Relaxed crystal structures

CdSnBiAs (R3m), relaxed in r2SCAN+rVV10:
{"group": "R3m", "cell": {"a": 4.51, "c": 22.486}, "sites": [["Cd", "3a", 0, 0, 0], ["Sn", "3a", 0, 0, 0.5076], ["Bi", "3a", 0, 0, 0.3799], ["As", "3a", 0, 0, 0.8825]]}

ZnPbBiAs (R3m), relaxed in r2SCAN+rVV10:
{"group": "R3m", "cell": {"a": 4.459, "c": 21.59}, "sites": [["Zn", "3a", 0, 0, 0], ["Pb", "3a", 0, 0, 0.5009], ["Bi", "3a", 0, 0, 0.3624], ["As", "3a", 0, 0, 0.8866]]}
